Relaxed structures from a DFT study of Ta(NtBu)(NEt2)3 adsorbed on bare C54-TiSi2(001)

They can include metastable forms and reference structures, such as a clean host or a free molecule. Learned potentials proposed many of the starting structures, and made any amorphous part.

A slab (C16H39N4Si64TaTi32), relaxed in r2SCAN+rVV10 with the first 48 atoms held:
156
Lattice="12.5473 0 0 -1.763 12.492 0 0 0 30" pbc="T T F"
Si 4.962 0.254 5
Ti 2.242 0.781 5
Si 12.07 1.307 5
Si 9.447 1.816 5
Ti 6.727 2.342 5
Si 4.008 2.869 5
Si 1.384 3.377 5
Ti 11.212 3.904 5
Si 8.493 4.43 5
Si 5.869 4.939 5
Ti 3.15 5.465 5
Si 0.43 5.992 5
Si 10.354 6.5 5
Ti 7.635 7.027 5
Si 4.915 7.553 5
Si 2.292 8.062 5
Ti -0.428 8.588 5
Si 9.4 9.115 5
Si 6.776 9.623 5
Ti 4.057 10.15 5
Si 1.337 10.676 5
Si -1.286 11.184 5
Ti 8.542 11.711 5
Si 5.822 12.238 5
Ti 0 0 7.127
Si 9.828 0.527 7.127
Si 7.204 1.035 7.127
Ti 4.485 1.562 7.127
Si 1.765 2.088 7.127
Si 11.689 2.596 7.127
Ti 8.97 3.123 7.127
Si 6.25 3.65 7.127
Si 3.627 4.158 7.127
Ti 0.907 4.684 7.127
Si 10.735 5.211 7.127
Si 8.112 5.719 7.127
Ti 5.392 6.246 7.127
Si 2.673 6.773 7.127
Si 0.049 7.281 7.127
Ti 9.877 7.808 7.127
Si 7.157 8.334 7.127
Si 4.534 8.842 7.127
Ti 1.815 9.369 7.127
Si -0.905 9.896 7.127
Si 9.019 10.404 7.127
Ti 6.299 10.931 7.127
Si 3.58 11.457 7.127
Si 0.956 11.965 7.127
Si 8.134 1.998 9.181
Si 5.289 2.671 9.214
Si 0.128 3.564 9.238
Si 9.83 4.236 9.216
Si 6.307 7.301 9.222
Ti 3.59 7.809 9.219
Ti 8.077 9.365 9.221
Si 5.335 9.914 9.239
Si 0.928 1.01 9.319
Ti 2.715 3.136 9.291
Si 4.451 5.285 9.278
Si 1.812 5.723 9.282
Ti 11.644 6.202 9.336
Si 8.924 6.847 9.286
Si 0.881 8.329 9.272
Si 10.797 8.845 9.275
Si 2.745 10.411 9.313
Ti 0.047 10.918 9.285
Si 9.882 11.423 9.251
Si 7.252 11.868 9.262
Ti 6.301 0.004 9.395
Si 3.6 0.55 9.407
Ti 10.732 1.616 9.382
Ti 7.208 4.636 9.424
Si 6.643 2.219 11.063
Si 11.41 4.137 11.119
Si 11.262 0.084 11.3
Ti 8.575 0.619 11.348
Si 9.159 3.038 11.313
Si 1.999 4.476 11.329
Si 11.226 7.672 11.342
Ti 5.795 8.624 11.336
Ti 4.874 4.017 11.387
Ti 9.31 5.6 11.413
Si 6.58 6.242 11.383
Si 4.042 6.577 11.413
Ti 1.417 7.048 11.402
Si 8.483 8.184 11.435
Si 3.185 9.04 11.351
Si 0.6 9.539 11.363
Ti 10.336 10.14 11.437
Si 7.595 10.552 11.414
Si -0.419 12.257 11.418
Si 3.235 1.878 11.481
Si 4.85 11.062 11.54
Ti 2.216 11.659 11.537
Ti 0.541 2.261 11.572
Si 7.257 4.298 12.366
N 3.956 11.55 13.113
H 5.789 1.159 13.222
H 8.09 1.29 13.321
H -1.343 9.654 13.338
H -0.206 5.079 13.487
Ta 2.145 0.837 13.743
N 0.472 2.245 13.733
H 3.194 9.674 13.681
C 6.177 0.303 13.777
H 6.48 12.018 13.756
C 7.699 0.455 13.946
H 11.568 0.746 13.865
H 10.906 2.369 13.882
H 4.192 3.149 13.905
H 9.966 10.89 13.889
H 1.814 3.825 14.015
C 10.666 10.104 14.193
C 3.671 10.536 14.157
C 11.724 1.747 14.273
H 0.816 9.47 14.34
H 5.647 9.644 14.269
C 0.884 3.475 14.467
C -0.099 4.636 14.479
N -0.262 11.895 14.629
H 5.689 0.339 14.75
H 10.102 9.292 14.655
H 11.454 4.353 14.827
H 2.924 10.965 14.834
C 4.879 10.046 14.94
H 7.97 0.776 14.956
C 4.092 2.931 14.979
N 3.444 1.616 15.092
C -0.803 10.669 15.139
H 0.283 5.405 15.156
H 6.196 2.405 15.283
C 0.309 9.623 15.296
H 3.429 3.712 15.376
H 5.817 4.113 15.408
H 1.12 3.203 15.502
H 5.337 10.837 15.536
C 5.452 3.112 15.646
H -0.102 8.668 15.635
H 4.575 9.248 15.62
C 11.634 1.68 15.791
H 1.046 9.963 16.027
H 10.729 1.137 16.072
H -0.056 1.145 16.199
H 11.583 2.666 16.254
H 3.225 0.002 16.378
C 3.608 1.021 16.423
H 10.204 11.53 16.416
C -1.452 10.911 16.51
H 4.676 0.949 16.673
H 5.396 3.028 16.732
H 10.808 9.961 16.966
H -0.748 11.418 17.174
H 1.81 1.784 17.35
C 2.887 1.779 17.532
H 3.221 2.816 17.605
H 3.067 1.303 18.499

A slab (C16H39N4Si64TaTi32), relaxed in r2SCAN+rVV10 with the first 48 atoms held:
156
Lattice="12.5473 0 0 -1.763 12.492 0 0 0 30" pbc="T T F"
Si 4.962 0.254 5
Ti 2.242 0.781 5
Si 12.07 1.307 5
Si 9.447 1.816 5
Ti 6.727 2.342 5
Si 4.008 2.869 5
Si 1.384 3.377 5
Ti 11.212 3.904 5
Si 8.493 4.43 5
Si 5.869 4.939 5
Ti 3.15 5.465 5
Si 0.43 5.992 5
Si 10.354 6.5 5
Ti 7.635 7.027 5
Si 4.915 7.553 5
Si 2.292 8.062 5
Ti -0.428 8.588 5
Si 9.4 9.115 5
Si 6.776 9.623 5
Ti 4.057 10.15 5
Si 1.337 10.676 5
Si -1.286 11.184 5
Ti 8.542 11.711 5
Si 5.822 12.238 5
Ti 0 0 7.127
Si 9.828 0.527 7.127
Si 7.204 1.035 7.127
Ti 4.485 1.562 7.127
Si 1.765 2.088 7.127
Si 11.689 2.596 7.127
Ti 8.97 3.123 7.127
Si 6.25 3.65 7.127
Si 3.627 4.158 7.127
Ti 0.907 4.684 7.127
Si 10.735 5.211 7.127
Si 8.112 5.719 7.127
Ti 5.392 6.246 7.127
Si 2.673 6.773 7.127
Si 0.049 7.281 7.127
Ti 9.877 7.808 7.127
Si 7.157 8.334 7.127
Si 4.534 8.842 7.127
Ti 1.815 9.369 7.127
Si -0.905 9.896 7.127
Si 9.019 10.404 7.127
Ti 6.299 10.931 7.127
Si 3.58 11.457 7.127
Si 0.956 11.965 7.127
Si 8.121 1.999 9.169
Si 5.287 2.682 9.23
Si 0.142 3.535 9.244
Si 9.83 4.24 9.206
Si 6.31 7.294 9.227
Ti 3.577 7.812 9.225
Ti 8.091 9.363 9.223
Si 5.356 9.891 9.208
Si 7.256 11.871 9.241
Ti 6.287 0.025 9.331
Si 0.954 0.99 9.338
Ti 2.718 3.121 9.281
Si 4.447 5.292 9.279
Si 1.82 5.691 9.302
Ti 11.653 6.196 9.343
Si 8.926 6.844 9.288
Si 0.88 8.333 9.291
Si 10.804 8.845 9.272
Si 2.742 10.405 9.335
Ti 0.054 10.912 9.28
Si 9.891 11.428 9.253
Ti 10.724 1.613 9.384
Ti 7.212 4.634 9.435
Si 3.597 0.554 9.501
Si 6.67 2.269 11.079
Si 11.408 4.094 11.104
Si 11.27 0.096 11.309
Ti 8.568 0.619 11.303
Si 9.113 3.049 11.285
Si 11.234 7.679 11.345
Ti 5.818 8.627 11.347
Si 4.993 11.022 11.261
Ti 4.886 4.056 11.397
Si 1.981 4.393 11.362
Ti 9.342 5.595 11.411
Si 6.617 6.258 11.389
Si 4.07 6.625 11.43
Ti 1.424 7.025 11.404
Si 8.487 8.163 11.425
Si 3.157 9.017 11.403
Si 0.557 9.552 11.407
Ti 10.328 10.139 11.435
Si 7.619 10.589 11.402
Si -0.412 12.185 11.434
Si 3.174 2.056 11.565
Ti 0.504 2.213 11.683
Ti 2.238 11.596 11.672
Si 7.275 4.327 12.42
H 5.474 0.744 12.55
H -0.032 5.078 13.403
H 10.991 9.554 13.399
C 5.336 0.511 13.617
H 10.198 2.658 13.696
H 9.808 10.936 13.661
H 5.427 11.829 13.706
N 2.475 12.007 13.73
N 0.414 2.174 13.771
Ta 2.243 0.62 13.895
H 11.697 0.533 13.975
H 7.338 1.083 14.01
H 5.015 1.466 14.039
C 10.383 10.126 14.125
C 6.713 0.197 14.184
H 1.801 3.682 14.176
H 3.023 9.199 14.165
C -0.055 4.663 14.414
C 11.858 1.481 14.488
H 3.887 3.125 14.509
C 0.803 3.403 14.515
H 4.49 10.112 14.49
C 10.512 2.184 14.628
H 9.678 9.415 14.558
H 11.451 4.524 14.692
N -0.427 11.777 14.671
H 0.351 9.198 14.787
C 3.477 9.922 14.845
H 9.758 1.433 14.889
C 2.622 11.175 14.951
H 0.375 5.409 15.091
C -1.197 10.677 15.185
H 6.709 0.018 15.261
H 1.629 10.876 15.256
H 10.504 2.932 15.419
H 12.222 1.235 15.493
N 2.976 1.56 15.546
C 3.707 2.835 15.55
H 0.889 3.129 15.573
C -0.29 9.511 15.615
H 3.546 9.457 15.832
H 2.997 11.821 15.752
H -0.906 8.66 15.916
H 5.672 2.009 16.031
H 3.074 3.629 15.969
H 5.566 3.77 16.076
H 9.738 11.822 16.115
C 5.032 2.847 16.311
C 10.524 11.125 16.404
H 0.34 9.789 16.463
H 2.415 0.008 16.802
C 2.82 1.014 16.897
H 10.053 10.257 16.871
H -1.383 11.61 17.142
H 3.806 0.909 17.368
H 0.9 1.867 17.439
H 4.885 2.816 17.391
C 1.922 1.833 17.819
H 2.276 2.859 17.934
H 1.899 1.379 18.813

A slab (C16H39N4Si64TaTi32), relaxed in r2SCAN+rVV10 with the first 48 atoms held:
156
Lattice="12.5473 0 0 -1.763 12.492 0 0 0 30" pbc="T T F"
Si 4.962 0.254 5
Ti 2.242 0.781 5
Si 12.07 1.307 5
Si 9.447 1.816 5
Ti 6.727 2.342 5
Si 4.008 2.869 5
Si 1.384 3.377 5
Ti 11.212 3.904 5
Si 8.493 4.43 5
Si 5.869 4.939 5
Ti 3.15 5.465 5
Si 0.43 5.992 5
Si 10.354 6.5 5
Ti 7.635 7.027 5
Si 4.915 7.553 5
Si 2.292 8.062 5
Ti -0.428 8.588 5
Si 9.4 9.115 5
Si 6.776 9.623 5
Ti 4.057 10.15 5
Si 1.337 10.676 5
Si -1.286 11.184 5
Ti 8.542 11.711 5
Si 5.822 12.238 5
Ti 0 0 7.127
Si 9.828 0.527 7.127
Si 7.204 1.035 7.127
Ti 4.485 1.562 7.127
Si 1.765 2.088 7.127
Si 11.689 2.596 7.127
Ti 8.97 3.123 7.127
Si 6.25 3.65 7.127
Si 3.627 4.158 7.127
Ti 0.907 4.684 7.127
Si 10.735 5.211 7.127
Si 8.112 5.719 7.127
Ti 5.392 6.246 7.127
Si 2.673 6.773 7.127
Si 0.049 7.281 7.127
Ti 9.877 7.808 7.127
Si 7.157 8.334 7.127
Si 4.534 8.842 7.127
Ti 1.815 9.369 7.127
Si -0.905 9.896 7.127
Si 9.019 10.404 7.127
Ti 6.299 10.931 7.127
Si 3.58 11.457 7.127
Si 0.956 11.965 7.127
Si 8.134 1.998 9.181
Si 5.289 2.671 9.214
Si 0.128 3.565 9.238
Si 9.83 4.237 9.216
Si 6.307 7.301 9.222
Ti 3.59 7.809 9.219
Ti 8.077 9.365 9.221
Si 5.335 9.914 9.239
Si 0.928 1.01 9.319
Ti 2.715 3.136 9.291
Si 4.451 5.285 9.278
Si 1.812 5.723 9.281
Ti 11.644 6.203 9.336
Si 8.924 6.848 9.286
Si 0.881 8.329 9.272
Si 10.797 8.845 9.275
Si 2.745 10.411 9.313
Ti 0.047 10.918 9.285
Si 9.882 11.424 9.251
Si 7.252 11.868 9.262
Ti 6.301 0.004 9.395
Si 3.6 0.55 9.406
Ti 10.732 1.616 9.382
Ti 7.208 4.635 9.424
Si 6.643 2.218 11.063
Si 11.409 4.137 11.118
Si 11.263 0.086 11.301
Ti 8.576 0.619 11.349
Si 9.158 3.038 11.312
Si 2.002 4.478 11.328
Si 11.225 7.672 11.342
Ti 5.795 8.624 11.336
Ti 4.874 4.017 11.387
Ti 9.31 5.6 11.413
Si 6.58 6.242 11.383
Si 4.042 6.576 11.413
Ti 1.417 7.048 11.402
Si 8.482 8.185 11.435
Si 3.185 9.04 11.351
Si 0.6 9.539 11.363
Ti 10.336 10.141 11.437
Si 7.596 10.551 11.414
Si -0.419 12.258 11.418
Si 3.237 1.876 11.478
Si 4.849 11.061 11.54
Ti 2.216 11.659 11.536
Ti 0.543 2.263 11.571
Si 7.258 4.298 12.365
N 3.956 11.55 13.112
H 5.79 1.16 13.221
H 8.091 1.291 13.323
H -1.345 9.655 13.337
H -0.199 5.081 13.482
Ta 2.147 0.839 13.741
N 0.478 2.251 13.731
H 3.191 9.676 13.68
H 6.48 12.018 13.749
C 6.178 0.303 13.776
C 7.699 0.454 13.945
H 11.567 0.758 13.865
H 10.913 2.384 13.885
H 4.209 3.142 13.895
H 9.967 10.897 13.884
H 1.825 3.827 14.008
C 10.664 10.109 14.191
C 3.669 10.537 14.156
C 11.728 1.758 14.273
H 0.813 9.472 14.337
H 5.644 9.641 14.267
C 0.895 3.481 14.463
C -0.085 4.645 14.477
N -0.262 11.898 14.628
H 5.69 0.339 14.749
H 10.097 9.3 14.653
H 11.471 4.367 14.836
H 2.923 10.967 14.833
C 4.877 10.045 14.938
H 7.973 0.769 14.955
C 4.103 2.931 14.971
N 3.449 1.618 15.088
H 0.307 5.417 15.145
C -0.804 10.673 15.136
H 6.204 2.399 15.288
C 0.306 9.625 15.293
H 3.441 3.717 15.36
H 5.829 4.109 15.401
H 1.133 3.21 15.498
H 5.337 10.835 15.534
C 5.46 3.111 15.643
H -0.106 8.67 15.632
H 4.572 9.247 15.618
C 11.642 1.69 15.791
H 1.044 9.963 16.024
H 10.734 1.152 16.075
H -0.05 1.149 16.197
H 11.597 2.675 16.256
H 3.222 0.011 16.38
C 3.608 1.028 16.422
H 10.203 11.534 16.413
C -1.454 10.914 16.508
H 4.676 0.954 16.673
H 5.399 3.034 16.729
H 10.805 9.964 16.963
H -0.749 11.42 17.172
H 1.811 1.799 17.345
C 2.888 1.794 17.526
H 3.223 2.831 17.592
H 3.068 1.324 18.496

The free adsorbate (C16H39N4Ta), relaxed in r2SCAN+rVV10:
60
C16H39N4Ta
Ta 0.038 0.099 0.173
C -0.556 -3.542 1.615
C -1.515 -2.624 0.847
C -1.968 -3.316 -0.444
C -2.737 -2.31 1.72
N -0.838 -1.406 0.517
H 0.318 -3.771 1.003
H -1.046 -4.48 1.888
H -0.213 -3.049 2.526
H -2.479 -4.257 -0.226
H -1.106 -3.526 -1.08
H -2.652 -2.669 -0.998
H -3.422 -1.65 1.185
H -2.424 -1.807 2.637
H -3.272 -3.224 1.987
C 1.363 -1.955 -3
C 1.915 -1.608 -1.622
N 1.498 -0.301 -1.131
C 2.045 0.84 -1.857
C 3.558 0.996 -1.74
H 1.728 -1.274 -3.771
H 0.272 -1.905 -2.991
H 1.661 -2.966 -3.287
H 3.011 -1.677 -1.637
H 1.57 -2.351 -0.9
H 1.571 1.752 -1.467
H 1.759 0.805 -2.918
H 3.862 1.038 -0.693
H 3.884 1.913 -2.234
H 4.083 0.165 -2.211
C -0.94 3.409 -1.989
C -0.982 2.788 -0.596
N -1.311 1.37 -0.572
C -2.657 1.049 -1.041
C -2.675 0.404 -2.422
H -0.653 4.462 -1.932
H -1.918 3.359 -2.47
H -0.226 2.886 -2.627
H -1.696 3.347 0.028
H -0.005 2.928 -0.112
H -3.128 0.365 -0.328
H -3.265 1.963 -1.048
H -2.099 -0.524 -2.403
H -3.697 0.166 -2.73
H -2.23 1.059 -3.173
C -0.787 1.659 3.614
C 0.241 0.602 3.222
N 0.779 0.816 1.884
C 1.933 1.705 1.838
C 3.233 1.027 2.261
H -1.153 1.494 4.63
H -1.636 1.626 2.928
H -0.358 2.662 3.569
H -0.226 -0.386 3.252
H 1.055 0.587 3.958
H 2.059 2.083 0.813
H 1.753 2.595 2.457
H 4.074 1.722 2.201
H 3.173 0.663 3.288
H 3.435 0.174 1.612

A slab (C16H39N4Si64TaTi32), relaxed in rev-vdW-DF2 with the first 48 atoms held:
156
Lattice="12.6175 0 0 -1.7729 12.5619 0 0 0 30.168" pbc="T T F"
Si 4.99 0.255 5.028
Ti 2.255 0.785 5.028
Si 12.138 1.314 5.028
Si 9.5 1.826 5.028
Ti 6.765 2.355 5.028
Si 4.03 2.885 5.028
Si 1.392 3.396 5.028
Ti 11.275 3.926 5.028
Si 8.541 4.455 5.028
Si 5.902 4.967 5.028
Ti 3.168 5.496 5.028
Si 0.432 6.026 5.028
Si 10.412 6.536 5.028
Ti 7.678 7.066 5.028
Si 4.942 7.595 5.028
Si 2.305 8.107 5.028
Ti -0.43 8.636 5.028
Si 9.453 9.166 5.028
Si 6.814 9.677 5.028
Ti 4.08 10.207 5.028
Si 1.344 10.736 5.028
Si -1.293 11.247 5.028
Ti 8.59 11.777 5.028
Si 5.855 12.306 5.028
Ti 0 0 7.167
Si 9.883 0.53 7.167
Si 7.244 1.041 7.167
Ti 4.51 1.571 7.167
Si 1.775 2.1 7.167
Si 11.755 2.611 7.167
Ti 9.02 3.141 7.167
Si 6.285 3.67 7.167
Si 3.647 4.181 7.167
Ti 0.912 4.71 7.167
Si 10.795 5.24 7.167
Si 8.157 5.751 7.167
Ti 5.422 6.281 7.167
Si 2.688 6.811 7.167
Si 0.049 7.322 7.167
Ti 9.932 7.852 7.167
Si 7.197 8.381 7.167
Si 4.559 8.892 7.167
Ti 1.825 9.421 7.167
Si -0.91 9.951 7.167
Si 9.069 10.462 7.167
Ti 6.334 10.992 7.167
Si 3.6 11.521 7.167
Si 0.961 12.032 7.167
Si 8.171 2.029 9.23
Si 5.313 2.689 9.283
Ti 2.725 3.139 9.335
Si 0.123 3.554 9.295
Si 9.892 4.243 9.278
Si 4.474 5.317 9.328
Si 1.814 5.728 9.348
Si 8.982 6.876 9.331
Si 6.338 7.329 9.275
Ti 3.599 7.858 9.278
Si 0.893 8.393 9.34
Si 10.853 8.896 9.325
Ti 8.135 9.416 9.28
Si 5.392 9.953 9.26
Ti 0.045 10.979 9.33
Si 9.945 11.508 9.306
Si 7.291 11.942 9.283
Ti 6.321 0.025 9.375
Si 0.957 0.999 9.388
Ti 10.786 1.615 9.408
Ti 11.718 6.239 9.388
Si 2.741 10.471 9.383
Ti 7.244 4.671 9.466
Si 3.626 0.556 9.554
Si 6.701 2.255 11.153
Si 11.565 4.219 11.215
Si 5.03 11.097 11.328
Si 11.344 0.141 11.372
Ti 8.632 0.632 11.35
Si 9.261 3.048 11.407
Ti 4.921 4.069 11.446
Si 2.01 4.441 11.425
Si 6.647 6.285 11.45
Si 11.288 7.716 11.417
Ti 5.839 8.669 11.389
Ti 9.398 5.615 11.453
Si 4.071 6.629 11.488
Ti 1.414 7.072 11.451
Si 8.549 8.186 11.485
Si 3.162 9.081 11.458
Si 0.538 9.619 11.479
Ti 10.37 10.208 11.473
Si 7.638 10.66 11.461
Si -0.418 12.255 11.502
Si 3.218 2.055 11.624
Ti 0.523 2.245 11.736
Ti 2.248 11.664 11.732
Si 7.328 4.338 12.472
H 5.502 0.642 12.582
H 0.022 5.189 13.463
H 10.992 9.64 13.45
C 5.35 0.441 13.67
H 9.827 11.063 13.684
N 0.423 2.264 13.821
H 10.285 2.852 13.828
H 5.374 11.732 13.836
N 2.448 12.043 13.808
Ta 2.251 0.63 13.939
H 11.722 0.654 14.021
H 7.4 0.932 14.017
H 5.058 1.43 14.056
H 1.865 3.74 14.189
H 2.866 9.204 14.21
C 10.382 10.24 14.168
C 6.717 0.093 14.254
H 3.961 3.119 14.525
C 0.036 4.775 14.484
C 11.931 1.593 14.555
C 0.861 3.485 14.557
H 9.651 9.543 14.604
H 4.393 10.031 14.562
C 10.611 2.343 14.747
N -0.47 11.872 14.724
H 11.616 4.674 14.818
H 0.263 9.264 14.859
C 3.359 9.896 14.908
H 9.829 1.611 15.015
C 2.576 11.198 15.029
H 0.528 5.519 15.136
C -1.267 10.784 15.239
H 4.93 12.557 15.35
H 1.566 10.953 15.355
H 12.313 1.312 15.553
N 3 1.591 15.59
C 3.771 2.848 15.578
H 10.656 3.08 15.56
H 0.968 3.208 15.621
C -0.382 9.6 15.687
H 3.002 11.824 15.833
H 3.395 9.409 15.897
H 3.157 3.673 15.988
H -1.021 8.756 15.991
H 5.733 1.985 16.061
H 5.653 3.759 16.104
H 9.751 11.982 16.152
C 5.1 2.838 16.342
C 10.515 11.253 16.45
H 0.25 9.872 16.544
H 2.356 0.076 16.868
H 10.006 10.392 16.908
C 2.818 1.067 16.953
H -1.455 11.716 17.208
H 3.806 0.912 17.427
H 4.953 2.81 17.431
H 0.936 2.028 17.501
C 1.965 1.94 17.878
H 2.375 2.955 17.992
H 1.922 1.485 18.879

A slab (C16H39N4Si64TaTi32), relaxed in vdW-DF2 with the first 48 atoms held:
156
Lattice="12.8861 0 0 -1.8106 12.8293 0 0 0 30.81" pbc="T T F"
Si 5.096 0.261 5.135
Ti 2.303 0.802 5.135
Si 12.396 1.342 5.135
Si 9.702 1.865 5.135
Ti 6.909 2.405 5.135
Si 4.116 2.946 5.135
Si 1.421 3.468 5.135
Ti 11.515 4.009 5.135
Si 8.722 4.55 5.135
Si 6.028 5.072 5.135
Ti 3.235 5.613 5.135
Si 0.442 6.154 5.135
Si 10.634 6.676 5.135
Ti 7.841 7.217 5.135
Si 5.048 7.757 5.135
Si 2.354 8.28 5.135
Ti -0.44 8.82 5.135
Si 9.654 9.361 5.135
Si 6.959 9.883 5.135
Ti 4.166 10.424 5.135
Si 1.373 10.964 5.135
Si -1.321 11.486 5.135
Ti 8.773 12.027 5.135
Si 5.979 12.568 5.135
Ti 0 0 7.319
Si 10.093 0.541 7.319
Si 7.399 1.063 7.319
Ti 4.606 1.604 7.319
Si 1.813 2.144 7.319
Si 12.005 2.666 7.319
Ti 9.212 3.207 7.319
Si 6.419 3.749 7.319
Si 3.725 4.27 7.319
Ti 0.931 4.811 7.319
Si 11.025 5.352 7.319
Si 8.331 5.873 7.319
Ti 5.538 6.415 7.319
Si 2.745 6.956 7.319
Si 0.05 7.478 7.319
Ti 10.144 8.019 7.319
Si 7.35 8.559 7.319
Si 4.656 9.081 7.319
Ti 1.864 9.622 7.319
Si -0.929 10.163 7.319
Si 9.262 10.685 7.319
Ti 6.469 11.226 7.319
Si 3.677 11.766 7.319
Si 0.982 12.288 7.319
Si 8.304 2.118 9.411
Si 5.415 2.775 9.482
Ti 2.779 3.197 9.536
Si 0.148 3.609 9.482
Si 10.074 4.31 9.451
Si 4.566 5.437 9.489
Si 9.194 7.003 9.489
Si 6.471 7.465 9.464
Ti 3.682 8.019 9.468
Si 11.103 9.034 9.496
Ti 8.315 9.621 9.526
Si 5.491 10.201 9.456
Ti 0.047 11.196 9.542
Si 10.164 11.794 9.477
Si 7.424 12.22 9.45
Ti 6.441 0.024 9.551
Si 1.031 1.011 9.61
Ti 10.993 1.657 9.597
Ti 7.395 4.788 9.642
Si 1.867 5.81 9.56
Ti 11.975 6.352 9.577
Si 0.929 8.574 9.553
Si 2.81 10.653 9.575
Si 3.722 0.655 9.985
Si 6.809 2.383 11.412
Si 11.724 4.169 11.371
Ti 8.758 0.721 11.493
Si 11.543 0.103 11.597
Ti 4.995 4.242 11.636
Ti 9.615 5.694 11.625
Ti 1.564 7.227 11.649
Ti 6.108 8.912 11.551
Ti 10.561 10.406 11.566
Si 5.164 11.37 11.577
Si 9.347 3.146 11.664
Si 1.873 4.504 11.69
Si 6.81 6.462 11.687
Si 11.557 7.889 11.663
Si 8.88 8.182 11.659
Si 3.374 9.293 11.713
Si 0.503 9.752 11.728
Si 7.759 11.106 11.665
Si -0.468 12.494 11.77
Si 4.247 7.008 11.92
Ti 0.482 2.251 12.025
Ti 2.28 11.764 11.993
Si 3.191 2.37 12.058
Si 7.428 4.51 12.777
H 5.586 0.784 13.038
H -0.306 5.073 13.847
H 10.938 10.09 13.772
C 5.407 0.517 14.081
H 10.386 2.713 14.133
N 2.485 12.301 14.105
N 0.301 2.2 14.167
H 5.475 12.19 14.244
Ta 2.22 0.57 14.331
H 11.89 0.557 14.325
H 9.81 11.341 14.415
H 5.047 1.432 14.544
H 3.162 9.435 14.51
H 7.402 1.089 14.602
H 1.676 3.736 14.603
C 6.774 0.197 14.721
C 10.46 10.507 14.673
C 12.058 1.482 14.872
C 0.686 3.442 14.944
C -0.197 4.711 14.868
H 4.567 10.409 14.935
C 10.697 2.195 15.04
H 3.848 3.16 14.999
H 0.117 9.381 15.002
H 9.849 9.705 15.095
N -0.512 12.037 15.112
C 3.544 10.167 15.221
H 9.939 1.435 15.267
H 11.696 4.582 15.293
C 2.61 11.39 15.312
H 0.31 5.495 15.443
H 1.62 11.017 15.525
C -1.301 10.927 15.657
H 4.892 12.821 15.791
H 12.409 1.204 15.872
H 10.698 2.907 15.865
C -0.408 9.677 15.914
N 2.949 1.552 16.017
C 3.662 2.867 16.034
H 0.774 3.158 15.998
H -1.033 8.838 16.236
H 3.576 9.689 16.207
H 2.897 12.005 16.172
H 5.67 2.109 16.542
H 3.003 3.638 16.453
H 5.496 3.866 16.586
H 0.328 9.869 16.697
C 4.996 2.922 16.817
H 10.235 12.181 16.861
C 10.925 11.349 17.003
H 0.603 12.806 17.292
C 2.777 0.996 17.39
H 10.367 10.508 17.424
H -1.201 11.65 17.727
H 3.755 0.933 17.884
H 0.803 1.796 17.884
H 4.841 2.884 17.896
C 1.812 1.787 18.301
H 2.133 2.821 18.445
H 1.769 1.313 19.286
